Relaxed surfaces of Ho5Os4Ge10 (P4/mbm)

Miller indices refer to the conventional cell with roughly a = 13.0 Å, c = 4.3 Å. A slab's termination, or an adsorbate's site, needn't be the most stable one. Unless it was free, the lattice is the bulk crystal's, which may come from another functional.

A (110) slab (20 Ge, 10 Ho and 8 Os atoms), relaxed in RPBE:
38
Lattice="4.3429 0 0 0 18.6318 0 0 0 24.6559" pbc="T T F"
Ge 0 3.067 7.446
Ho 0 0.106 8.04
Ge 0 5.25 8.494
Ge 2.171 16.826 8.833
Ge 2.171 1.847 8.988
Ho 2.171 13.807 9.099
Ge 2.171 8.068 9.243
Ge 2.171 10.785 9.278
Os 0 16.317 9.84
Os 0 7.113 10.035
Os 0 11.909 9.953
Os 0 2.216 10.114
Ho 2.171 4.692 10.479
Ge 0 9.583 10.898
Ge 0 14.129 11.045
Ge 0 18.45 11.047
Ho 2.171 1.54 12.328
Ge 0 3.428 12.328
Ge 0 6.013 12.328
Ho 2.171 7.948 12.328
Ho 2.171 11.851 12.328
Ho 2.171 16.275 12.328
Ge 0 14.129 13.611
Ge 0 18.45 13.609
Ge 0 9.583 13.758
Ho 2.171 4.692 14.177
Os 0 2.216 14.542
Os 0 7.113 14.621
Os 0 11.909 14.703
Os 0 16.317 14.816
Ge 2.171 8.068 15.413
Ge 2.171 10.785 15.378
Ho 2.171 13.807 15.557
Ge 2.171 1.847 15.668
Ge 2.171 16.826 15.823
Ge 0 5.25 16.162
Ho 0 0.106 16.616
Ge 0 3.067 17.21

A (110) slab with N added as an adsorbate (40 Ge, 20 Ho, 1 N and 16 Os atoms), relaxed in RPBE with the first 44 atoms held:
77
Lattice="8.6858 0 0 0 18.6318 0 0 0 24.6559" pbc="T T F"
Ge 0 3.067 6.196
Ge 4.343 3.067 6.196
Ho 0 0.106 6.79
Ho 4.343 0.106 6.79
Ge 0 5.25 7.244
Ge 4.343 5.25 7.244
Ge 2.171 16.826 7.583
Ge 6.514 16.826 7.583
Ge 2.171 1.847 7.738
Ge 6.514 1.847 7.738
Ho 2.171 13.807 7.849
Ho 6.514 13.807 7.849
Ge 2.171 8.068 7.993
Ge 6.514 8.068 7.993
Ge 2.171 10.785 8.028
Ge 6.514 10.785 8.028
Os 0 16.317 8.59
Os 4.343 16.317 8.59
Os 0 11.909 8.703
Os 4.343 11.909 8.703
Os 0 7.113 8.785
Os 4.343 7.113 8.785
Os 0 2.216 8.864
Os 4.343 2.216 8.864
Ho 2.171 4.692 9.229
Ho 6.514 4.692 9.229
Ge 0 9.583 9.648
Ge 4.343 9.583 9.648
Ge 0 14.129 9.795
Ge 4.343 14.129 9.795
Ge 0 18.45 9.797
Ge 4.343 18.45 9.797
Ho 2.171 1.54 11.078
Ho 6.514 1.54 11.078
Ge 0 3.428 11.078
Ge 4.343 3.428 11.078
Ge 0 6.013 11.078
Ge 4.343 6.013 11.078
Ho 2.171 7.948 11.078
Ho 6.514 7.948 11.078
Ho 2.171 11.851 11.078
Ho 6.514 11.851 11.078
Ho 2.171 16.275 11.078
Ho 6.514 16.275 11.078
Ge 0.021 14.115 12.351
Ge 4.322 14.115 12.351
Ge 0.025 18.459 12.387
Ge 4.318 18.459 12.387
Ge 4.361 9.593 12.489
Ge 8.667 9.593 12.489
Ho 2.171 4.696 12.779
Ho 6.514 4.627 12.978
Os 0.036 2.319 13.359
Os 4.307 2.319 13.359
Os 0.003 7.089 13.361
Os 4.34 7.089 13.361
Os 4.357 11.902 13.49
Os 8.672 11.902 13.49
Os 4.352 16.303 13.593
Os 8.676 16.303 13.593
Ge 6.514 1.588 14.114
Ge 2.171 10.762 14.11
Ge 6.514 7.546 14.247
Ge 2.171 8.07 14.165
Ge 2.171 1.786 14.268
Ge 6.514 11.186 14.293
Ho 2.171 13.814 14.301
Ho 6.514 14.163 14.288
Ge 6.514 17.123 14.386
Ge 2.171 16.901 14.465
Ge 0.215 4.982 14.784
Ge 4.128 4.982 14.784
N 2.171 0.086 15.511
Ho 0.016 0.17 15.505
Ho 4.327 0.17 15.505
Ge 5.143 3.103 15.993
Ge 7.885 3.103 15.993

A (110) slab with N added as an adsorbate (40 Ge, 20 Ho, 1 N and 16 Os atoms), relaxed in RPBE with the first 44 atoms held:
77
Lattice="8.6858 0 0 0 18.6318 0 0 0 24.6559" pbc="T T F"
Ge 0 3.067 6.196
Ge 4.343 3.067 6.196
Ho 0 0.106 6.79
Ho 4.343 0.106 6.79
Ge 0 5.25 7.244
Ge 4.343 5.25 7.244
Ge 2.171 16.826 7.583
Ge 6.514 16.826 7.583
Ge 2.171 1.847 7.738
Ge 6.514 1.847 7.738
Ho 2.171 13.807 7.849
Ho 6.514 13.807 7.849
Ge 2.171 8.068 7.993
Ge 6.514 8.068 7.993
Ge 2.171 10.785 8.028
Ge 6.514 10.785 8.028
Os 0 16.317 8.59
Os 4.343 16.317 8.59
Os 0 11.909 8.703
Os 4.343 11.909 8.703
Os 0 7.113 8.785
Os 4.343 7.113 8.785
Os 0 2.216 8.864
Os 4.343 2.216 8.864
Ho 2.171 4.692 9.229
Ho 6.514 4.692 9.229
Ge 0 9.583 9.648
Ge 4.343 9.583 9.648
Ge 0 14.129 9.795
Ge 4.343 14.129 9.795
Ge 0 18.45 9.797
Ge 4.343 18.45 9.797
Ho 2.171 1.54 11.078
Ho 6.514 1.54 11.078
Ge 0 3.428 11.078
Ge 4.343 3.428 11.078
Ge 0 6.013 11.078
Ge 4.343 6.013 11.078
Ho 2.171 7.948 11.078
Ho 6.514 7.948 11.078
Ho 2.171 11.851 11.078
Ho 6.514 11.851 11.078
Ho 2.171 16.275 11.078
Ho 6.514 16.275 11.078
Ge 0 14.139 12.279
Ge 4.343 9.612 12.422
Ge 4.343 14.139 12.376
Ge 0 18.409 12.363
Ge 4.343 18.462 12.351
Ge 0 9.645 12.452
Ho 2.166 4.693 12.93
Ho 6.52 4.693 12.93
Os 0 2.19 13.281
Os 4.343 2.226 13.29
Os 4.343 7.14 13.367
Os 0 7.177 13.354
Os 4.343 11.914 13.448
Os 0 11.941 13.519
Os 0 16.26 13.594
Os 4.343 16.34 13.572
Ge 2.179 8.09 14.149
Ge 6.507 8.09 14.149
Ge 2.204 10.83 14.102
Ge 6.482 10.829 14.102
Ge 2.174 1.847 14.399
Ge 6.511 1.847 14.399
Ho 2.175 13.894 14.454
Ho 6.511 13.894 14.453
Ge 2.178 16.892 14.556
Ge 6.508 16.892 14.556
N 0 13.61 14.689
Ge 0 5.333 14.914
Ge 4.343 5.267 14.9
Ho 0 0.145 15.374
Ho 4.343 0.143 15.381
Ge 0 3.118 15.901
Ge 4.343 3.087 15.949

A (110) slab (40 Ge, 20 Ho and 16 Os atoms), relaxed in RPBE with the first 44 atoms held:
76
Lattice="8.6858 0 0 0 18.6318 0 0 0 24.6559" pbc="T T F"
Ge 0 3.067 6.196
Ge 4.343 3.067 6.196
Ho 0 0.106 6.79
Ho 4.343 0.106 6.79
Ge 0 5.25 7.244
Ge 4.343 5.25 7.244
Ge 2.171 16.826 7.583
Ge 6.514 16.826 7.583
Ge 2.171 1.847 7.738
Ge 6.514 1.847 7.738
Ho 2.171 13.807 7.849
Ho 6.514 13.807 7.849
Ge 2.171 8.068 7.993
Ge 6.514 8.068 7.993
Ge 2.171 10.785 8.028
Ge 6.514 10.785 8.028
Os 0 16.317 8.59
Os 4.343 16.317 8.59
Os 0 11.909 8.703
Os 4.343 11.909 8.703
Os 0 7.113 8.785
Os 4.343 7.113 8.785
Os 0 2.216 8.864
Os 4.343 2.216 8.864
Ho 2.171 4.692 9.229
Ho 6.514 4.692 9.229
Ge 0 9.583 9.648
Ge 4.343 9.583 9.648
Ge 0 14.129 9.795
Ge 4.343 14.129 9.795
Ge 0 18.45 9.797
Ge 4.343 18.45 9.797
Ho 2.171 1.54 11.078
Ho 6.514 1.54 11.078
Ge 0 3.428 11.078
Ge 4.343 3.428 11.078
Ge 0 6.013 11.078
Ge 4.343 6.013 11.078
Ho 2.171 7.948 11.078
Ho 6.514 7.948 11.078
Ho 2.171 11.851 11.078
Ho 6.514 11.851 11.078
Ho 2.171 16.275 11.078
Ho 6.514 16.275 11.078
Ge 0.021 14.124 12.363
Ge 4.322 14.124 12.363
Ge 0.036 18.46 12.364
Ge 4.306 18.46 12.364
Ge 4.361 9.584 12.49
Ge 8.668 9.584 12.49
Ho 2.171 4.692 12.765
Ho 6.514 4.631 12.991
Os 0.021 2.294 13.322
Os 4.322 2.294 13.322
Os 4.345 7.083 13.366
Os 8.684 7.083 13.366
Os 4.358 11.902 13.482
Os 8.67 11.902 13.482
Os 4.358 16.33 13.583
Os 8.671 16.33 13.583
Ge 2.171 10.739 14.1
Ge 6.514 1.645 14.208
Ge 2.171 8.049 14.168
Ge 6.514 7.56 14.255
Ge 6.514 11.155 14.265
Ho 2.171 13.764 14.305
Ho 6.514 14.133 14.292
Ge 2.171 1.999 14.402
Ge 6.514 17.082 14.509
Ge 2.171 16.776 14.631
Ge 0.228 4.991 14.801
Ge 4.115 4.991 14.801
Ho 0.101 0.167 15.383
Ho 4.242 0.167 15.383
Ge 5.095 3.078 16.027
Ge 7.934 3.078 16.027

A (321) slab (80 Ge, 40 Ho and 32 Os atoms), relaxed in r2SCAN with the first 61 atoms held:
152
Lattice="15.5659 0 0 -7.0753 16.8527 0 0 0 26.3455" pbc="T T F"
Ge 9.773 13.649 11.145
Ge 9.027 8.612 11.339
Ge 4.51 16.026 11.337
Ho 6.825 14.315 11.402
Ho 10.945 2.397 11.456
Ho -4.105 10.891 11.538
Ge 8.297 11.666 11.52
Os 5.744 0.856 11.608
Ge 10.275 5.582 11.58
Ge -0.915 10.098 11.593
Ge 7.226 6.35 11.666
Ho 6.132 9.109 11.78
Ge 5.039 11.869 11.894
Os 13.596 0.51 11.953
Ge 3.968 6.553 12.04
Ho 0.804 7.328 12.022
Ge -2.387 8.121 11.967
Ge 1.99 12.637 11.98
Ho 1.319 15.822 12.105
Ge 7.755 2.192 12.224
Ho 5.439 3.904 12.159
Ge 3.237 9.607 12.222
Ge 2.492 4.57 12.416
Os -3.806 14.009 12.547
Ge 3.603 1.483 12.587
Os 3.977 13.945 12.599
Ho -0.958 12.763 12.683
Ge -1.845 15.658 12.863
Os 1.096 10.45 13.022
Ge -5.103 15.987 13.133
Ho 0.708 1.822 13.159
Ge -0.557 4.509 13.186
Os 8.81 10.046 13.297
Ge 11.751 4.838 13.456
Ho 10.864 7.733 13.635
Ge 13.378 2.161 13.731
Os 5.929 6.551 13.719
Os -1.854 6.487 13.772
Ge 7.414 15.926 13.903
Ge 9.226 1.451 14.095
Ge 6.669 10.889 14.097
Ho 8.587 4.674 14.214
Ho 4.467 16.593 14.16
Ge 7.916 7.859 14.338
Ho 9.102 13.168 14.296
Ge 5.938 13.943 14.278
Os 3.385 3.134 14.366
Ge 4.867 8.627 14.425
Ge -3.273 12.375 14.351
Ho 3.774 11.387 14.538
Os 11.237 2.787 14.711
Ge 10.821 10.398 14.725
Ge 2.68 14.146 14.652
Ge -0.369 14.914 14.738
Ge 1.609 8.83 14.799
Ho -1.555 9.606 14.781
Ho 6.036 1.247 14.863
Ho 3.081 6.181 14.917
Ge 5.396 4.47 14.982
Ge 0.879 11.884 14.98
Ge 0.133 6.847 15.174
Ge -3.14 16.629 7.589
Os -1.926 5.554 7.986
Ge 0.818 0.317 8.052
Ho 0.176 3.257 8.16
Ge -4.483 14.481 8.233
Os 2.704 1.777 8.323
Ge 12.719 3.365 8.352
Ge 11.452 6.349 8.447
Ge -3.473 11.616 8.398
Ho 9.142 12.18 8.584
Os 10.768 2.023 8.658
Ge 6.731 13.815 8.66
Ho 13.241 0.135 9.031
Ge 9.82 4.17 8.959
Ge 1.444 7.892 8.994
Ho -1.878 8.649 9.069
Ge 7.581 9.617 9.073
Ge 10.333 9.634 9.059
Ge 0.104 5.919 9.246
Ho 8.533 6.843 9.17
Os 8.844 15.083 9.162
Ho 7.846 1.811 9.301
Ge 3.062 16.644 9.293
Ge 6.232 4.563 9.361
Ge 5.579 7.13 9.393
Ho 3.135 5.124 9.514
Ge 4.298 10.447 9.503
Os 0.874 15.617 9.468
Ge -1.395 16.287 9.504
Ge 4.702 2.382 9.681
Ge 0.215 13.361 9.739
Ho 3.643 13.649 9.711
Os 6.412 11.626 9.807
Os -1.536 11.666 9.848
Ho 1.33 10.568 9.909
Os 3.528 8.174 10.198
Ge -2.944 13.643 10.261
Os 11.167 7.782 10.425
Ge 1.856 2.264 10.495
Ho -4.118 16.414 10.489
Ge 14.112 2.54 10.553
Ho 13.243 5.414 10.758
Os 8.287 4.279 10.906
Os 0.513 4.22 11.015
Ge -6.93 16.724 10.979
Os -6.155 16.299 15.304
Ge 1.235 3.786 15.368
Os 1.602 16.23 15.439
Ho -3.327 15.138 15.622
Ge 2.646 1.282 15.84
Ge -0.405 1.431 15.846
Ho -1.647 4.126 15.91
Os -1.271 12.718 15.884
Ge -2.803 6.874 15.952
Os 6.346 12.335 16.122
Ho 8.544 10.037 16.4
Ge 9.402 7.3 16.515
Os 3.491 8.884 16.51
Ge 11.032 4.249 16.584
Ho 6.244 6.823 16.645
Os 11.369 8.821 16.554
Ge 12.193 1.304 16.677
Ge 5.576 10.08 16.838
Ho 6.78 15.404 16.821
Ge 4.304 13.387 16.933
Ho 9.079 1.854 17.019
Ge 3.658 15.975 16.95
Ge 6.8 3.805 17.083
Os 8.872 5.077 17.083
Ho 1.354 13.68 17.141
Ge -5.781 14.591 17.074
Os 0.997 5.471 17.167
Ge 2.327 10.908 17.239
Ho 3.697 3.529 17.319
Ge -0.436 10.891 17.273
Ho -3.788 11.848 17.26
Ge -0.006 16.335 17.32
Ge 8.404 12.671 17.356
Os 5.989 1.557 17.62
Ge 3.145 6.69 17.651
Ho 0.769 8.355 17.738
Ge -2.182 8.875 17.898
Ge -1.56 14.138 17.895
Os 14.175 1.879 17.979
Ho 1.242 0.412 18.2
Ge 0.562 3.314 18.194
Ge -1.176 6.075 18.171
Ho 11.488 6.274 18.394
Os -3.757 14.871 18.379
Ge 4.37 0.109 18.537
Ge 12.891 3.756 18.819

A (310) slab (60 Ge, 30 Ho and 24 Os atoms), relaxed in r2SCAN:
114
Lattice="4.2843 0 0 0 41.0943 0 0 0 29.3628" pbc="T T F"
Ge 0 32.145 7.959
Ge 2.142 29.533 8.374
Ge 2.142 9.365 8.747
Ge 0 34.432 8.717
Ge 0 6.615 9.241
Os 0 29.924 9.235
Ge 0 27.367 9.37
Ge 0 22.378 9.458
Ge 0 1.644 9.614
Ge 2.142 18.639 9.646
Os 0 19.857 9.604
Ge 2.142 39.065 9.647
Os 0 9.103 9.709
Ho 2.142 4.114 9.83
Ho 2.142 25.076 9.828
Ho 2.142 32.381 9.776
Os 0 40.241 9.811
Ho 0 37.043 10.394
Ho 0 16.58 10.789
Ho 2.142 21.39 10.99
Ho 2.142 11.348 11.075
Ho 2.142 0.617 11.232
Ho 2.142 7.516 11.212
Ge 2.142 14.405 11.219
Os 0 33.778 11.215
Ge 0 31.257 11.342
Ge 2.142 34.966 11.318
Ge 0 5.483 11.521
Os 0 23.817 11.45
Ho 2.142 28.777 11.457
Ge 0 26.361 11.638
Os 0 3.004 11.678
Os 0 13.522 11.971
Ge 0 19.555 12.015
Ge 0 9.213 12.188
Ge 0 39.826 12.227
Ge 2.142 37.404 12.347
Ge 2.142 17.338 12.568
Ge 2.142 24.032 12.693
Ge 2.142 3.301 12.794
Ge 0 21.855 13.11
Ge 0 35.179 13.262
Ge 0 0.981 13.374
Ge 0 11.442 13.385
Os 0 7.119 13.529
Ho 2.142 32.638 13.52
Os 0 37.757 13.478
Ge 0 30.176 13.568
Os 0 17.695 13.71
Os 0 27.68 13.72
Ge 0 15.26 13.815
Ge 2.142 6.119 14
Ge 2.142 26.572 13.997
Ho 2.142 19.989 14.126
Ho 2.142 13.188 14.205
Ho 0 4.109 14.681
Ho 2.142 9.364 14.665
Ho 0 24.657 14.681
Ho 2.142 39.949 14.698
Ho 2.142 29.324 15.237
Ho 2.142 36.125 15.158
Ge 2.142 2.1 15.363
Ge 2.142 22.741 15.366
Ge 0 34.053 15.548
Os 0 21.634 15.642
Os 0 31.618 15.653
Os 0 1.1 15.833
Ho 2.142 16.675 15.842
Ge 0 19.137 15.795
Os 0 11.556 15.885
Ge 0 7.238 15.989
Ge 0 37.871 15.977
Ge 0 14.134 16.101
Ge 0 27.458 16.253
Ge 2.142 4.918 16.568
Ge 2.142 25.281 16.67
Ge 2.142 31.976 16.795
Ge 2.142 11.909 17.016
Ge 0 9.487 17.136
Ge 0 40.101 17.175
Ge 0 29.759 17.348
Os 0 35.791 17.392
Os 0 5.215 17.685
Ge 0 22.952 17.725
Ge 0 2.736 17.841
Ho 2.142 20.536 17.906
Os 0 25.496 17.913
Ge 2.142 14.347 18.045
Ge 0 18.057 18.021
Ho 2.142 7.602 18.131
Os 0 15.535 18.148
Ge 2.142 34.908 18.144
Ho 2.142 0.703 18.151
Ho 2.142 37.965 18.287
Ho 2.142 27.923 18.372
Ho 0 32.733 18.574
Ho 0 12.27 18.969
Ho 2.142 4.105 19.533
Ho 2.142 24.237 19.535
Os 0 9.072 19.552
Ho 2.142 16.933 19.587
Ge 0 6.575 19.749
Ge 2.142 10.248 19.716
Ge 2.142 30.674 19.716
Os 0 40.21 19.654
Os 0 29.456 19.759
Ge 0 26.935 19.905
Ge 0 21.946 19.992
Ge 0 1.604 20.122
Os 0 19.389 20.128
Ge 0 14.882 20.646
Ge 2.142 39.948 20.616
Ge 2.142 19.781 20.989
Ge 0 17.168 21.403

A (110) slab (40 Ge, 20 Ho and 16 Os atoms), relaxed in r2SCAN:
76
Lattice="4.2843 0 0 0 18.3779 0 0 0 33.7179" pbc="T T F"
Ge 0 2.957 7.444
Ho 0 0.104 8.043
Ge 0 5.001 8.592
Ge 2.142 16.537 8.805
Ge 2.142 1.828 8.997
Ho 2.142 13.526 9.012
Ge 2.142 7.876 9.227
Ge 2.142 10.564 9.232
Os 0 16.058 9.808
Os 0 11.682 9.9
Os 0 6.918 10.026
Os 0 2.201 10.135
Ho 2.142 4.629 10.533
Ge 0 9.375 10.746
Ge 0 13.876 10.96
Ge 0 18.168 10.989
Ho 2.142 1.489 12.209
Ho 2.142 15.995 12.176
Ge 0 5.901 12.331
Ho 2.142 7.834 12.292
Ho 2.142 11.688 12.273
Ge 0 3.377 12.368
Ge 0 9.592 13.363
Ge 0 13.855 13.475
Ge 0 18.101 13.477
Ho 2.142 4.628 14.441
Os 0 7.175 14.442
Os 0 2.11 14.483
Os 0 11.68 14.741
Os 0 16.008 14.759
Ge 2.142 1.391 15.314
Ge 2.142 7.849 15.328
Ge 2.142 10.772 15.417
Ho 2.142 13.845 15.386
Ge 2.142 16.897 15.47
Ge 0 3.39 16.577
Ge 0 5.894 16.552
Ho 0 9.237 16.832
Ho 0 0.048 16.886
Ge 0 12.579 17.141
Ge 0 15.083 17.166
Ge 2.142 7.708 18.248
Ge 2.142 1.583 18.301
Ho 2.142 4.656 18.331
Ge 2.142 10.58 18.404
Ge 2.142 17.038 18.39
Os 0 2.492 18.977
Os 0 6.819 18.959
Os 0 11.299 19.235
Ho 2.142 13.817 19.277
Os 0 16.364 19.275
Ge 0 4.666 20.242
Ge 0 8.912 20.241
Ge 0 0.403 20.355
Ge 0 12.566 21.35
Ho 2.142 2.499 21.445
Ge 0 15.09 21.387
Ho 2.142 17.023 21.425
Ho 2.142 6.806 21.542
Ho 2.142 10.678 21.508
Ge 0 8.979 22.729
Ge 0 4.687 22.757
Ge 0 0.186 22.972
Ho 2.142 13.818 23.185
Os 0 11.389 23.583
Os 0 16.107 23.692
Os 0 2.493 23.817
Os 0 6.869 23.91
Ge 2.142 1.375 24.486
Ge 2.142 17.065 24.491
Ho 2.142 4.337 24.706
Ge 2.142 11.017 24.721
Ge 2.142 7.348 24.913
Ge 0 14.19 25.126
Ho 0 9.293 25.675
Ge 0 12.146 26.274

A (321) slab (80 Ge, 40 Ho and 32 Os atoms), relaxed in r2SCAN with the first 61 atoms held:
152
Lattice="15.5659 0 0 -7.0753 16.8527 0 0 0 26.2616" pbc="T T F"
Os -1.854 6.487 11.067
Ge 7.414 15.926 11.199
Ge 9.226 1.451 11.39
Ge 6.669 10.889 11.393
Ho 8.587 4.674 11.51
Ho 4.467 16.593 11.456
Ge 7.916 7.859 11.634
Ge -3.273 12.375 11.647
Ho 9.102 13.168 11.592
Ge 5.938 13.943 11.574
Os 3.385 3.134 11.661
Ge 4.867 8.627 11.72
Ho 3.774 11.387 11.834
Ge 2.68 14.146 11.948
Os 11.237 2.787 12.006
Ge 10.821 10.398 12.021
Ge -0.369 14.914 12.034
Ge 1.609 8.83 12.094
Ho -1.555 9.606 12.076
Ho 6.036 1.247 12.158
Ho 3.081 6.181 12.212
Ge 5.396 4.47 12.278
Ge 0.879 11.884 12.275
Ge 0.133 6.847 12.469
Ge 1.244 3.76 12.641
Os -6.165 16.286 12.6
Ho -3.316 15.041 12.737
Os 1.618 16.223 12.653
Ge 2.872 1.083 12.916
Os -1.262 12.728 13.076
Ge -0.386 1.411 13.186
Ho -1.651 4.099 13.213
Ge 12.65 6.787 13.24
Os 6.452 12.324 13.35
Ge 9.392 7.116 13.51
Ho 8.505 10.01 13.689
Ge 11.02 4.438 13.785
Os 3.571 8.828 13.773
Os 11.354 8.765 13.825
Ge 12.131 1.351 13.957
Ge 6.868 3.728 14.148
Ho 9.184 2.017 14.214
Ge 4.311 13.167 14.151
Ho 6.228 6.951 14.268
Ho 6.744 15.445 14.35
Ge 3.58 16.221 14.332
Os 1.027 5.411 14.419
Ge 5.558 10.137 14.392
Ge -5.632 14.653 14.405
Ge 2.509 10.905 14.478
Ho 1.415 13.664 14.592
Ge 0.322 16.424 14.706
Ge 4.348 0.339 14.792
Os 8.879 5.065 14.764
Ho -3.913 11.883 14.834
Ge 8.463 12.676 14.779
Ho 3.678 3.524 14.916
Ge -0.749 11.108 14.852
Ge 3.038 6.747 15.036
Ho 0.722 8.458 14.97
Ge -1.48 14.162 15.033
Ge 1.692 2.181 7.528
Ge 10.266 5.814 7.863
Ge -1.142 15.605 7.921
Ho -4.099 16.422 7.9
Os 11.31 7.917 7.998
Ge 14.051 2.627 8.183
Ho -2.196 5.535 8.182
Ge -6.897 16.79 8.168
Os 0.438 4.069 8.414
Ge 9.747 13.763 8.446
Ge 9.113 8.655 8.47
Ho 6.804 14.428 8.639
Ge 4.409 16.081 8.721
Os 8.614 4.394 8.767
Ge 7.54 6.467 9.047
Os 5.767 0.885 9.134
Ho 10.926 2.379 9.055
Ge -0.885 10.184 9.052
Ho -4.229 10.928 9.115
Ge 5.227 11.873 9.121
Ge 8.021 11.881 9.091
Os 13.607 0.474 9.212
Ho 6.187 9.109 9.229
Ge 7.821 2.136 9.339
Ho 5.555 4.08 9.324
Ge -2.229 8.214 9.302
Ge 3.883 6.801 9.428
Ge 3.242 9.422 9.415
Ho 0.763 7.388 9.549
Ge 1.941 12.73 9.611
Ge 3.585 1.698 9.696
Ge 2.45 4.63 9.674
Ho 1.347 15.89 9.667
Ho -1.022 12.927 9.817
Os -3.847 13.981 9.829
Os 4.084 13.893 9.871
Os 1.193 10.426 10.261
Ge -2.033 15.704 10.283
Ge -5.238 15.926 10.416
Ho 0.706 1.817 10.468
Ge -0.583 4.478 10.532
Ge 11.915 4.662 10.511
Os 8.814 10.044 10.502
Ho 10.878 7.638 10.748
Os 5.941 6.548 10.941
Ge 13.389 2.144 11.024
Ge -2.245 9.161 15.245
Os 14.13 1.693 15.351
Ge -1.106 6.115 15.352
Os 6.326 1.65 15.468
Ho 1.386 0.488 15.598
Ge 0.563 3.343 15.728
Ge 12.726 3.583 15.83
Os -3.615 15.019 15.938
Ho 11.575 6.326 16.035
Ge 10.234 8.995 16.069
Os 4.029 14.612 16.178
Ge 8.641 6.854 16.428
Ho 6.202 12.258 16.444
Os 9.092 11.141 16.544
Os 1.156 11.154 16.552
Ho 3.897 9.147 16.691
Ge 9.846 3.596 16.788
Ge 7.266 9.54 16.781
Ho 11.49 0.769 16.852
Ge 3.259 12.343 16.865
Ge 8.399 1.388 16.981
Ho 6.853 4.301 17.008
Os 6.416 7.349 17.037
Ge 1.965 15.621 16.985
Ge 4.359 6.121 17.067
Ge 14.533 0.034 17.16
Os -1.285 7.685 17.221
Ho -0.968 15.944 17.2
Ho 1.323 5.797 17.341
Ge -2.803 13.194 17.336
Ge 0.055 13.23 17.278
Ho 9.412 14.144 17.303
Ge 6.126 14.907 17.381
Ge 4.936 1.842 17.477
Ge -3.402 8.736 17.726
Ge 0.829 8.962 17.733
Os 3.882 3.908 17.801
Ho -1.455 10.773 17.83
Ge 1.894 2.616 17.884
Ge -4.495 11.212 17.932
Ge -3.896 16.432 17.918
Os 11.966 4.116 17.962
Ho -1.137 2.73 18.15
Os 1.019 0.419 18.377
Ge -1.796 5.632 18.366
